Relaxed structures from a DFT study of an O vacancy in a stack of amorphous HfO2 between Pt(111) electrodes

They can include metastable forms and reference structures, such as a clean host or a free molecule. Learned potentials proposed many of the starting structures, and made any amorphous part.

A periodic cell (Hf46O91Pt75), relaxed in r2SCAN:
212
Lattice="10.0476 0 0 0.3865 10.0402 0 -0.5314 -0.224 28.2501" pbc="T T T"
Pt 5.523 3.736 0.045
Pt 9.052 7.206 0.022
Pt 7.099 9.247 0.021
Pt 4.64 1.17 0.087
Pt 3.566 5.78 0.128
Pt 6.276 6.41 0.079
Pt 9.817 9.873 0.055
Pt 9.759 4.117 2.108
Pt 7.059 3.451 2.23
Pt 5.871 8.112 2.249
Pt 3.517 0.055 2.329
Pt 6.271 0.785 2.289
Pt 9.004 1.418 2.318
Pt 1.588 2.071 2.295
Pt 4.27 2.761 2.348
Pt 2.369 4.75 2.322
Pt 7.811 6.099 2.26
Pt 0.479 6.762 2.342
Pt 3.161 7.459 2.338
Pt 8.565 8.783 2.303
Pt 5.081 5.423 2.379
Pt 1.228 9.427 2.389
Pt 5.883 2.341 4.498
Pt 8.586 3.05 4.471
Pt 1.178 3.753 4.53
Pt 6.648 5.026 4.533
Pt 5.479 9.664 4.507
Pt 7.826 0.32 4.557
Pt 0.453 1.035 4.638
Pt 3.132 1.679 4.572
Pt 3.881 4.386 4.591
Pt 9.337 5.7 4.571
Pt 4.685 7.038 4.601
Pt 7.411 7.673 4.568
Pt 1.953 6.405 4.675
Pt 10.092 8.366 4.667
Pt 2.722 9.024 4.662
Pt 4.74 1.214 6.71
Pt 5.49 3.901 6.728
Pt 7.442 1.924 6.758
Pt 0.035 2.664 6.845
Pt 2.731 3.307 6.789
Pt 8.17 4.635 6.812
Pt 6.235 6.596 6.834
Pt 4.326 8.622 6.846
Pt 7.073 9.284 6.798
Pt 9.35 -0.045 6.942
Pt 1.986 0.614 6.866
Pt 3.523 5.977 6.896
Pt 8.948 7.322 6.906
Pt 0.792 5.313 6.973
Pt 1.556 7.986 7.076
Pt 4.331 2.77 8.956
Pt 3.594 0.217 9.088
Pt 6.261 0.817 9.073
Pt 1.632 2.269 9.108
Pt 7.039 3.447 9.087
Pt 2.354 4.933 9.134
Pt 5.183 5.444 9.068
Pt 5.9 8.232 9.146
Pt 8.923 1.538 9.232
Pt 9.66 4.22 9.243
Pt 7.793 6.272 9.157
Pt 3.173 7.644 9.21
Pt 1.235 9.714 9.332
Pt 0.388 6.986 9.368
Pt 8.539 8.934 9.408
O 5.254 4.759 11.127
O 2.723 4.964 11.139
O 9.269 4.295 11.29
O 3.227 7.767 11.304
O 0.954 0.12 11.425
Hf 3.834 3.151 11.515
O 10.025 6.82 11.517
Hf 4.935 6.78 11.576
Hf 7.183 4.129 11.814
Hf 9.008 0.844 11.852
O 3.719 1.031 11.97
Hf 7.949 8.023 12.145
Hf 1.405 8.19 12.092
O 5.87 8.457 12.128
Hf 0.947 4.944 12.184
O 7.187 0.055 12.26
O 7.045 6.149 12.286
O 8.014 2.445 12.553
O 5.458 2.904 12.727
O 2.187 3.16 12.705
O 9.657 8.998 12.998
Hf 5.292 0.301 13.121
O 0.123 1.667 13.328
Hf 2.088 1.178 13.377
O 1.822 6.488 13.37
O 4.686 6.441 13.558
O 2.255 9.074 13.718
O 0.019 4.475 13.939
O 7.198 4.264 14.031
O 7.746 7.753 14.177
O 3.962 1.613 14.399
Hf 8.803 2.807 14.437
O 4.707 9.184 14.534
Hf 6.5 6.146 14.63
Hf 3.338 7.551 14.634
O 6.423 1.036 14.768
Hf 5.554 2.94 14.851
Hf 9.342 8.863 15.164
O 8.912 0.969 15.424
O 1.831 1.195 15.427
O 0.182 7.129 15.487
Hf 0.88 5.365 15.6
O 5.106 4.648 15.695
O 2.756 5.914 15.812
Hf 3.663 0.291 16.149
O 5.322 7.094 16.088
O 7.349 2.999 16.214
O -0.145 3.404 16.154
O 7.609 6.03 16.381
O 3.096 8.465 16.471
O 7.931 8.965 16.561
O 4.861 1.978 16.706
O 0.51 9.367 16.796
Hf 6.989 0.926 16.855
Hf 0.415 1.412 16.92
Hf 8.453 4.485 17.349
Hf 4.203 5.688 17.279
O 5.718 9.614 17.463
O 0.305 5.316 17.623
Hf 6.698 7.708 17.615
O 2.113 0.547 17.831
O 3.1 4.011 17.82
O 8.687 1.227 17.962
Hf 1.772 8.491 18.029
Hf 4.543 2.727 18.503
O 5.554 4.451 18.552
O 2.564 6.467 18.615
O 0.883 2.754 18.655
O 5.043 7.021 18.702
O 6.414 1.689 18.887
O 7.762 6.124 18.913
O 8.211 3.648 19.084
Hf 1.502 4.698 19.272
O 4.014 1.034 19.423
O 7.418 8.573 19.423
O 0.361 7.938 19.519
Hf 2.035 1.419 19.76
O 2.787 8.89 19.755
O 0.235 0.42 19.863
Hf 8.654 1.797 19.921
Hf 5.781 0.079 20.061
Hf 6.783 4.747 20.117
Hf 3.728 7.141 20.328
O 3.009 3.252 20.354
Hf 8.779 7.258 20.398
O -0.06 5.288 20.506
O 7.475 0.717 21.124
O 2.509 5.642 21.146
O 0.079 2.563 21.212
O 5.119 5.697 21.22
O 5.106 8.524 21.154
Hf 1.25 9.035 21.227
O 7.43 3.246 21.374
O 7.717 5.826 21.577
O 2.219 0.683 21.682
O 5.088 1.046 21.747
O 0.091 7.59 22.078
Hf 9.192 4.263 22.169
O 2.723 7.925 22.227
O 7.789 8.274 22.169
Hf 3.599 4.064 22.262
Hf 6.198 7.133 22.38
O -0.026 0.064 22.723
O 1.161 4.154 22.8
Hf 3.796 -0.155 22.886
Hf 6.632 1.797 22.87
Hf 0.969 1.872 22.982
Hf 1.465 6.257 23.019
O 5.433 3.598 23.137
O 2.896 2.579 23.433
O 8.877 2.646 23.498
O 9.489 5.643 23.663
O 5.192 8.321 23.734
Hf 9.125 8.798 23.739
O 3.11 5.24 23.922
O 7.657 0.418 24.028
O 6.22 6.076 24.045
O 4.992 0.89 24.142
O 2.315 0.022 24.271
O 0.905 7.545 24.642
O 0.802 2.309 25.018
O 6.829 2.47 25.139
Hf 5.948 4.383 25.076
O 8.063 7.655 25.108
Hf 2.327 3.658 25.229
Hf 8.865 1.68 25.349
O -0.364 -0.151 25.414
Hf 5.805 7.663 25.526
Hf 9.286 6.076 25.628
Hf 1.919 8.994 25.695
O 4.305 3.245 25.753
O 7.861 4.699 25.886
O 0.984 5.011 25.944
Hf 5.35 1.349 25.997
O 3.805 8.21 26.115
O 6.34 9.461 26.274
O 5.344 5.881 26.358
Pt -0.404 2.207 28.009
Pt 7.827 4.295 28.041
Pt 2.246 2.895 28.141
Pt 0.456 4.9 28.09
Pt 1.489 0.263 28.178
Pt 7.029 1.644 28.209
Pt 1.097 7.629 28.217
Pt 3.768 8.266 28.209

A periodic cell (Hf46O91Pt75), relaxed in HSE06:
212
Lattice="10.0476 0 0 0.3865 10.0402 0 -0.5314 -0.224 28.2501" pbc="T T T"
Pt 2.063 0.409 0.018
Pt 1.656 7.792 0.043
Pt 7.105 9.184 0.021
Pt 4.689 1.11 0.13
Pt 5.605 3.658 0.053
Pt 6.308 6.313 0.089
Pt 9.081 7.126 0.067
Pt 9.846 9.799 0.134
Pt 3.598 5.678 0.172
Pt 9.7 4.105 2.021
Pt 7.029 3.39 2.242
Pt 6.336 0.754 2.29
Pt 9.011 1.371 2.332
Pt 1.545 2.014 2.319
Pt 2.319 4.721 2.29
Pt 7.771 6.018 2.271
Pt 5.898 8.056 2.258
Pt 8.566 8.694 2.314
Pt 3.561 0.027 2.395
Pt 4.226 2.704 2.361
Pt 5.055 5.352 2.398
Pt 0.487 6.738 2.398
Pt 3.209 7.444 2.383
Pt 1.242 9.373 2.481
Pt 8.542 3.042 4.441
Pt 5.814 2.286 4.513
Pt 1.132 3.789 4.456
Pt 6.599 4.987 4.526
Pt 5.489 9.626 4.522
Pt 7.84 0.314 4.566
Pt 3.082 1.658 4.612
Pt 3.818 4.387 4.578
Pt 9.31 5.679 4.565
Pt 4.712 7.031 4.612
Pt 7.441 7.644 4.579
Pt 0.45 1.044 4.674
Pt 1.942 6.419 4.705
Pt 10.075 8.352 4.739
Pt 2.701 9 4.751
Pt 4.717 1.212 6.725
Pt 5.455 3.932 6.711
Pt 7.42 1.964 6.755
Pt 0.011 2.738 6.781
Pt 2.699 3.374 6.757
Pt 8.137 4.697 6.789
Pt 6.221 6.625 6.841
Pt 7.082 9.313 6.784
Pt 1.969 0.628 6.928
Pt 3.503 6.019 6.909
Pt 8.955 7.366 6.936
Pt 4.302 8.626 6.884
Pt 9.351 0.009 6.97
Pt 0.769 5.352 7.002
Pt 1.529 7.992 7.176
Pt 4.313 2.838 8.924
Pt 1.626 2.371 9.048
Pt 7.052 3.534 9.034
Pt 3.63 0.305 9.115
Pt 6.269 0.911 9.085
Pt 5.202 5.505 9.065
Pt 5.91 8.337 9.127
Pt 8.929 1.634 9.203
Pt 2.308 5.032 9.17
Pt 7.808 6.394 9.166
Pt 9.65 4.35 9.261
Pt 3.173 7.732 9.281
Pt 8.537 9.032 9.4
Pt 1.251 9.836 9.376
Pt 0.42 7.12 9.458
O 5.266 4.793 11.063
O 2.74 5.005 11.145
O 9.263 4.335 11.28
O 3.25 7.824 11.326
O 0.938 0.156 11.413
Hf 3.835 3.184 11.487
O 10.006 6.86 11.522
Hf 4.939 6.799 11.581
Hf 8.993 0.872 11.836
Hf 7.182 4.159 11.799
O 3.727 1.07 11.973
Hf 7.952 8.042 12.146
Hf 1.402 8.221 12.092
O 5.878 8.472 12.123
Hf 0.956 4.964 12.175
O 7.188 0.07 12.272
O 7.03 6.17 12.278
O 8.002 2.473 12.541
O 5.437 2.993 12.727
O 2.179 3.181 12.67
O 9.659 9.026 12.997
Hf 5.284 0.306 13.12
O 0.111 1.687 13.317
O 1.825 6.526 13.35
Hf 2.087 1.215 13.376
O 4.685 6.46 13.559
O 2.262 9.111 13.706
O 0.043 4.491 13.941
O 7.211 4.29 14.031
O 7.754 7.759 14.173
O 3.963 1.627 14.393
Hf 8.806 2.828 14.428
O 4.702 9.197 14.531
Hf 6.494 6.163 14.64
Hf 3.328 7.57 14.629
O 6.414 1.063 14.757
Hf 5.55 2.962 14.843
Hf 9.338 8.879 15.167
O 8.906 0.989 15.426
O 1.829 1.231 15.427
O 0.186 7.147 15.488
Hf 0.869 5.381 15.615
O 5.109 4.668 15.699
O 2.747 5.929 15.812
Hf 3.66 0.303 16.143
O 5.314 7.107 16.092
O 7.338 3.014 16.209
O -0.166 3.427 16.154
O 7.599 6.047 16.396
O 3.08 8.486 16.465
O 7.929 8.985 16.561
O 4.852 1.998 16.701
Hf 6.986 0.945 16.848
O 0.505 9.386 16.8
Hf 0.409 1.425 16.919
Hf 4.196 5.702 17.28
Hf 8.434 4.496 17.36
O 5.707 9.63 17.424
O 0.291 5.32 17.631
Hf 6.684 7.735 17.618
O 2.108 0.559 17.835
O 3.1 4.032 17.841
O 8.681 1.256 17.96
Hf 1.767 8.511 18.038
Hf 4.544 2.732 18.502
O 5.546 4.457 18.57
O 2.554 6.484 18.627
O 0.89 2.762 18.66
O 5.029 7.036 18.699
O 6.404 1.682 18.886
O 7.747 6.141 18.931
O 8.195 3.663 19.1
Hf 1.5 4.705 19.279
O 4.013 1.048 19.433
O 7.397 8.591 19.428
O 0.353 7.963 19.537
Hf 2.029 1.422 19.77
O 2.778 8.903 19.767
O 0.227 0.435 19.873
Hf 8.636 1.807 19.922
Hf 5.771 0.092 20.094
Hf 6.77 4.769 20.135
Hf 3.726 7.153 20.341
O 2.993 3.25 20.37
Hf 8.771 7.269 20.411
O -0.062 5.311 20.516
O 7.455 0.741 21.135
O 0.047 2.569 21.215
O 2.521 5.643 21.159
O 5.127 5.73 21.227
O 5.1 8.53 21.182
Hf 1.242 9.047 21.24
O 7.411 3.267 21.395
O 7.719 5.838 21.595
O 2.204 0.691 21.702
O 5.073 1.048 21.776
O 0.082 7.602 22.098
Hf 9.188 4.265 22.166
O 2.707 7.922 22.226
O 7.781 8.282 22.176
Hf 3.554 4.046 22.288
Hf 6.194 7.14 22.412
O -0.035 0.07 22.736
O 1.168 4.147 22.753
Hf 3.786 -0.154 22.922
Hf 6.614 1.808 22.894
Hf 0.939 1.884 22.988
Hf 1.457 6.258 23.019
O 5.395 3.597 23.155
O 2.866 2.569 23.473
O 8.878 2.647 23.507
O 9.522 5.617 23.682
O 5.177 8.318 23.763
Hf 9.121 8.803 23.753
O 7.656 0.424 24.047
O 3.062 5.215 23.963
O 6.175 6.072 24.074
O 4.993 0.881 24.172
O 2.32 -0.017 24.315
O 0.901 7.524 24.672
O 0.785 2.31 25.028
O 6.818 2.469 25.131
Hf 5.922 4.372 25.099
O 8.063 7.633 25.097
Hf 2.327 3.629 25.271
O -0.364 -0.161 25.422
Hf 8.851 1.669 25.358
Hf 9.278 6.077 25.638
Hf 5.767 7.644 25.562
Hf 1.9 8.98 25.734
O 4.296 3.212 25.788
O 7.844 4.699 25.872
Hf 5.369 1.329 26.031
O 0.969 4.983 26.012
O 3.786 8.183 26.171
O 6.339 9.428 26.312
O 5.329 5.856 26.394
Pt 7.95 4.249 27.948
Pt -0.357 2.108 28.026
Pt 0.533 4.827 28.052
Pt 7.095 1.595 28.195
Pt 2.274 2.8 28.186
Pt 3.794 8.188 28.231

A periodic cell (Hf46O92Pt75), relaxed in HSE06:
213
Lattice="10.0476 0 0 0.3865 10.0402 0 -0.5314 -0.224 28.2501" pbc="T T T"
Pt 2.032 0.402 0.025
Pt 1.629 7.787 0.019
Pt 7.064 9.226 0.03
Pt 7.547 1.864 0.087
Pt 2.773 2.999 0.085
Pt 6.274 6.35 0.105
Pt 9.058 7.173 0.087
Pt 9.825 9.81 0.114
Pt 4.659 1.118 0.183
Pt 5.522 3.709 0.154
Pt 3.568 5.696 0.185
Pt 9.754 4.135 2.066
Pt 6.333 0.791 2.334
Pt 7.067 3.449 2.294
Pt 2.338 4.767 2.333
Pt 7.772 6.048 2.274
Pt 5.881 8.097 2.26
Pt 8.545 8.717 2.319
Pt 3.536 0.066 2.427
Pt 9.008 1.377 2.355
Pt 1.529 2.024 2.362
Pt 4.228 2.736 2.428
Pt 5.03 5.408 2.432
Pt 0.479 6.761 2.395
Pt 3.193 7.493 2.394
Pt 1.225 9.37 2.463
Pt 5.832 2.33 4.535
Pt 8.581 3.061 4.48
Pt 1.157 3.832 4.508
Pt 6.605 5.005 4.527
Pt 5.501 9.673 4.518
Pt 7.843 0.321 4.59
Pt 3.821 4.443 4.638
Pt 9.31 5.701 4.583
Pt 4.693 7.082 4.624
Pt 7.428 7.654 4.573
Pt 0.455 1.08 4.653
Pt 3.1 1.712 4.656
Pt 1.931 6.469 4.724
Pt 10.067 8.376 4.728
Pt 2.688 9.058 4.753
Pt 4.727 1.227 6.746
Pt 5.466 3.945 6.727
Pt 7.421 1.971 6.762
Pt 0.007 2.767 6.813
Pt 2.699 3.425 6.8
Pt 8.145 4.716 6.806
Pt 6.22 6.632 6.824
Pt 7.077 9.315 6.784
Pt 9.366 0.047 6.941
Pt 1.978 0.674 6.923
Pt 3.494 6.065 6.942
Pt 8.956 7.392 6.926
Pt 4.305 8.659 6.872
Pt 0.767 5.381 7.046
Pt 1.528 8.032 7.157
Pt 4.31 2.839 8.925
Pt 7.059 3.537 9.023
Pt 3.623 0.3 9.132
Pt 6.266 0.921 9.095
Pt 1.619 2.376 9.052
Pt 5.211 5.508 9.055
Pt 5.911 8.35 9.116
Pt 8.924 1.637 9.202
Pt 2.321 5.035 9.22
Pt 7.797 6.402 9.154
Pt 9.646 4.344 9.306
Pt 3.173 7.722 9.26
Pt 8.544 9.041 9.348
Pt 1.24 9.823 9.341
Pt 0.396 7.094 9.44
O 5.301 4.768 11.017
O 2.812 5.051 11.187
O 9.277 4.323 11.319
O 3.256 7.868 11.283
O 0.921 0.156 11.357
Hf 3.859 3.166 11.495
O 9.981 6.862 11.485
Hf 4.873 6.73 11.627
Hf 8.98 0.85 11.843
Hf 7.187 4.137 11.833
O 3.749 1.061 11.947
Hf 1.388 8.223 12.042
Hf 7.944 8.001 12.132
O 5.861 8.41 12.056
O 7.162 0.019 12.198
Hf 0.992 4.944 12.214
O 6.995 6.142 12.295
O 7.979 2.427 12.551
O 2.185 3.171 12.632
O 5.446 3.032 12.724
O 9.652 9.019 12.956
Hf 5.271 0.214 13.121
O 0.128 1.691 13.275
O 1.841 6.555 13.257
Hf 2.099 1.198 13.374
O 4.649 6.455 13.582
O 2.215 9.115 13.674
O 7.273 4.276 14.012
O 0.106 4.495 13.984
O 7.768 7.75 14.141
O 3.992 1.568 14.362
Hf 8.847 2.824 14.43
O 4.653 9.112 14.499
Hf 6.519 6.128 14.634
Hf 3.226 7.535 14.611
O 6.405 0.929 14.715
Hf 5.574 2.896 14.836
Hf 9.377 8.862 15.149
O 8.924 0.946 15.369
O 1.848 1.262 15.382
O 0.326 7.18 15.465
O 5.08 4.635 15.581
Hf 0.799 5.348 15.759
O 2.719 5.814 15.81
O 7.334 2.919 16.116
O 5.415 7.039 16.138
Hf 3.709 0.252 16.163
O 9.826 3.409 16.183
O 7.737 6.016 16.3
O 3.107 8.396 16.448
O 7.988 8.915 16.569
O 4.926 1.939 16.666
Hf 7.021 0.865 16.801
O 0.525 9.382 16.778
Hf 0.451 1.41 16.894
Hf 4.242 5.671 17.233
Hf 8.261 4.42 17.41
O 5.731 9.56 17.385
Hf 6.767 7.652 17.633
O 2.173 0.488 17.731
O 0.247 5.26 17.727
O 8.724 1.307 17.898
Hf 1.763 8.438 18.007
O 3.295 4.059 18.136
O 6.044 4.42 18.1
Hf 4.834 2.779 18.526
O 0.988 2.697 18.566
O 2.551 6.494 18.579
O 5.097 6.882 18.729
O 6.552 1.577 18.846
O 7.809 6.186 18.895
O 8.348 3.746 19.255
Hf 1.513 4.608 19.333
O 4.101 1.103 19.355
O 7.389 8.59 19.446
O 0.336 7.975 19.529
Hf 2.123 1.324 19.665
O 2.791 8.915 19.691
O 0.249 0.486 19.877
Hf 8.615 1.807 19.893
Hf 5.781 0.082 20.111
Hf 6.646 4.735 20.136
Hf 3.741 7.14 20.302
O 5.012 3.572 20.394
Hf 8.735 7.29 20.421
O 2.416 3.066 20.683
O 0.162 5.405 20.845
O 2.673 5.476 20.999
O 7.465 0.723 21.143
O 5.076 8.582 21.216
Hf 1.235 9.056 21.201
O -0.172 2.566 21.348
O 5.143 5.891 21.317
O 7.375 3.248 21.384
O 7.696 5.825 21.541
O 2.282 0.558 21.642
O 5.076 1.08 21.748
Hf 3.819 3.963 22.024
O 0.029 7.693 22.097
O 2.617 7.758 22.055
Hf 9.018 4.226 22.249
O 7.762 8.306 22.203
Hf 6.201 7.148 22.483
O 0.023 0.111 22.743
Hf 1.368 6.127 22.666
Hf 6.671 1.828 22.835
Hf 1.111 1.901 22.783
Hf 3.869 -0.127 22.895
O 0.987 4.045 23.033
O 2.996 2.552 23.304
O 5.543 3.579 23.291
O 9.411 5.713 23.637
O 8.421 2.917 23.714
O 3.046 5.224 23.693
Hf 9.165 8.827 23.741
O 5.165 8.317 23.817
O 7.731 0.5 24.037
O 5.089 0.901 24.141
O 6.244 6.07 24.15
O 2.414 -0.062 24.304
O 0.879 7.513 24.61
O 0.769 2.255 24.828
Hf 2.272 3.756 24.897
O 8.069 7.708 25.148
Hf 5.974 4.337 25.175
Hf 8.881 1.69 25.311
O -0.329 -0.17 25.449
Hf 9.325 6.117 25.545
Hf 5.819 7.655 25.593
Hf 1.9 8.927 25.646
O 6.784 2.392 25.669
O 4.159 3.261 25.718
Hf 5.149 1.364 26.013
O 7.877 4.752 25.979
O 0.953 4.938 26.008
O 3.789 8.181 26.216
O 6.283 9.497 26.341
O 5.313 5.864 26.417
Pt 7.929 4.315 28.013
Pt 0.515 4.809 28.045
Pt -0.413 2.118 28.06
Pt 3.756 8.188 28.242
